Relaxed point defects in K2SnPbBr2Cl4 (P1)

Each is one defect in a periodic cell, named by the atoms that it adds and removes. Nearby atoms may have rearranged, and its site needn't be the most stable one. Unless it was free, the lattice is the bulk crystal's, which may come from another functional.

S in place of one Cl atom (Br12Cl23K12Pb6SSn6, charge -1), loosely relaxed in r2SCAN+rVV10:
60
Lattice="7.5943 8.2935 0.0007 7.184 0.0585 10.523 6.9935 -8.2399 -10.5622" pbc="T T T"
S 13.317 -1.39 -9.923
K 10.93 -3.237 -7.972
Cl 8.04 -4.589 -7.815
K 14.379 0.746 -7.761
Cl 13.248 -1.829 -6.054
Br 11.93 -5.526 -5.868
Br 12.257 2.699 -5.853
Pb 10.957 -0.018 -5.265
Sn 7.102 -4.122 -5.243
Sn 14.35 -4.061 -5.212
Cl 8.636 1.354 -4.687
Cl 15.921 1.363 -4.697
Br 9.54 -2.524 -4.604
Cl 5.991 -3.426 -2.687
Cl 19.272 0.445 -2.734
K 10.818 3.288 -2.673
K 10.552 -4.98 -2.6
Cl 13.299 -3.387 -2.643
Cl 4.709 0.397 -2.634
Cl 11.984 0.434 -2.594
K 7.569 -0.655 -2.469
K 14.886 -0.609 -2.385
Cl 15.735 2.022 -0.937
Cl 8.694 1.718 -0.761
Br 16.854 -2.679 -0.599
Br 9.53 -2.605 -0.569
Br 9.954 5.605 -0.547
Sn 18.43 -0.125 -0.054
Sn 3.661 0.07 -0.051
Sn 10.881 0.106 -0.066
Pb 14.564 4.252 -0.055
Pb 14.264 -4.027 -0.015
Pb 7.266 4.417 -0.01
Br 11.883 -5.688 0.646
Cl 13.202 -1.289 0.615
Cl 5.884 -1.18 0.588
Br 4.937 2.522 0.666
Br 12.174 2.532 0.709
K 10.786 -3.253 2.552
Cl 2.733 -0.251 2.553
Cl 9.967 -0.249 2.584
Cl 17.26 -0.223 2.613
K 11.056 5.016 2.61
K 7.088 0.814 2.728
K 14.36 0.756 2.741
Cl 15.52 3.714 2.656
Cl 8.173 3.787 2.728
Cl 13.5 6.433 4.303
Cl 13.174 -1.835 4.365
Br 12.174 2.707 4.649
Sn 14.604 4.216 5.242
Pb 3.665 -0.013 5.252
Pb 10.893 -0.013 5.255
Cl 8.578 1.326 5.832
Br 9.445 -2.492 5.893
Br 9.815 5.793 5.897
K 10.798 3.327 7.813
Cl 13.565 4.87 7.797
K 7.514 -0.64 8.147
Cl 8.529 1.919 9.624

S in place of one Cl atom (Br12Cl23K12Pb6SSn6, charge +1), loosely relaxed in r2SCAN+rVV10:
60
Lattice="7.5943 8.2935 0.0007 7.184 0.0585 10.523 6.9935 -8.2399 -10.5622" pbc="T T T"
Cl 12.839 -1.027 -9.969
Cl 7.945 -4.57 -7.937
K 10.804 -3.261 -7.875
K 14.453 0.764 -7.669
Cl 13.235 -1.831 -6.202
Br 11.929 -5.628 -5.85
Br 12.27 2.736 -5.845
Sn 7.109 -4.091 -5.253
Pb 10.999 0.048 -5.253
Br 9.565 -2.466 -4.714
Cl 8.652 1.314 -4.704
Cl 15.912 1.378 -4.747
K 10.48 -4.951 -2.798
Cl 6.242 -3.601 -2.65
Cl 13.306 -3.5 -2.697
K 14.747 -0.696 -2.686
Cl 11.903 0.419 -2.687
Cl 4.709 0.359 -2.566
K 10.933 3.394 -2.623
K 7.606 -0.707 -2.457
Cl 19.022 0.377 -2.351
Cl 8.508 1.97 -0.89
S 15.999 1.478 -0.721
Br 9.641 -2.695 -0.555
Br 16.894 -2.22 -0.566
Br 9.831 5.697 -0.527
Pb 14.297 -4.01 -0.097
Sn 3.753 -0.019 -0.017
Sn 10.901 0.065 -0.019
Sn 17.991 0.32 -0.028
Pb 14.879 3.961 0.001
Pb 7.314 4.182 -0.007
Br 11.834 -5.742 0.644
Cl 5.903 -1.39 0.576
Cl 13.047 -1.272 0.611
Br 12.235 2.501 0.609
Br 4.916 2.522 0.714
Cl 17.305 -0.058 2.374
K 10.786 -3.204 2.645
Cl 10.04 -0.187 2.561
K 11.164 4.96 2.567
Cl 2.802 -0.307 2.683
K 14.313 0.772 2.744
Cl 8.28 3.637 2.674
Cl 15.547 3.725 2.728
K 7.064 0.684 2.794
Cl 13.181 -1.789 4.415
Cl 13.511 6.431 4.419
Br 12.234 2.727 4.695
Sn 7.369 4.128 5.239
Pb 10.932 0.033 5.28
Sn 14.63 4.209 5.347
Pb 11.221 8.205 5.302
Cl 8.608 1.413 5.832
Br 9.481 -2.442 5.898
Br 9.795 5.719 5.891
K 10.856 3.361 7.888
Cl 13.57 4.929 7.885
K 7.488 -0.575 7.999
Cl 8.546 1.968 9.65

S in place of one Cl atom (Br12Cl23K12Pb6SSn6, atomic moments summing to 0.8 μB), loosely relaxed in r2SCAN+rVV10:
60
Lattice="7.5943 8.2935 0.0007 7.184 0.0585 10.523 6.9935 -8.2399 -10.5622" pbc="T T T"
Cl 13.025 -1.26 -9.959
Cl 7.997 -4.583 -7.907
K 10.854 -3.197 -7.936
K 14.413 0.722 -7.801
Cl 13.248 -1.774 -6.09
Br 11.928 -5.563 -5.883
Br 12.285 2.725 -5.861
Sn 7.116 -4.102 -5.26
Sn 14.352 -4.083 -5.266
Pb 10.973 0.055 -5.238
Cl 15.923 1.395 -4.769
Br 9.554 -2.461 -4.676
Cl 8.663 1.393 -4.601
K 10.474 -4.97 -2.762
Cl 6.193 -3.593 -2.666
Cl 13.272 -3.469 -2.685
K 14.766 -0.68 -2.694
Cl 4.707 0.395 -2.606
Cl 11.928 0.436 -2.627
K 10.891 3.362 -2.615
Cl 19.076 0.397 -2.51
K 7.576 -0.695 -2.409
S 15.939 1.559 -0.754
Cl 8.531 1.908 -0.768
Br 9.611 -2.705 -0.564
Br 16.772 -2.386 -0.588
Br 9.885 5.685 -0.531
Pb 14.284 -3.994 -0.069
Sn 17.966 0.304 -0.051
Sn 3.724 0.032 -0.03
Sn 10.858 0.076 -0.022
Pb 14.843 3.919 -0.026
Pb 7.321 4.256 0.002
Cl 5.89 -1.286 0.554
Br 11.873 -5.748 0.655
Cl 13.009 -1.303 0.656
Br 12.182 2.492 0.666
Br 4.902 2.575 0.676
Cl 17.285 -0.098 2.504
K 10.827 -3.215 2.589
Cl 2.789 -0.275 2.621
Cl 9.971 -0.224 2.573
K 11.156 4.996 2.585
K 14.33 0.743 2.699
K 7.052 0.762 2.725
Cl 8.248 3.727 2.71
Cl 15.605 3.668 2.723
Cl 13.171 -1.776 4.425
Cl 13.526 6.458 4.363
Br 12.24 2.709 4.667
Pb 10.907 0.037 5.267
Sn 14.65 4.211 5.293
Pb 11.255 8.244 5.283
Cl 8.583 1.414 5.848
Br 9.479 -2.455 5.915
Br 9.833 5.744 5.874
K 10.834 3.383 7.905
Cl 13.609 4.877 7.863
K 7.462 -0.579 8.068
Cl 8.518 1.96 9.645
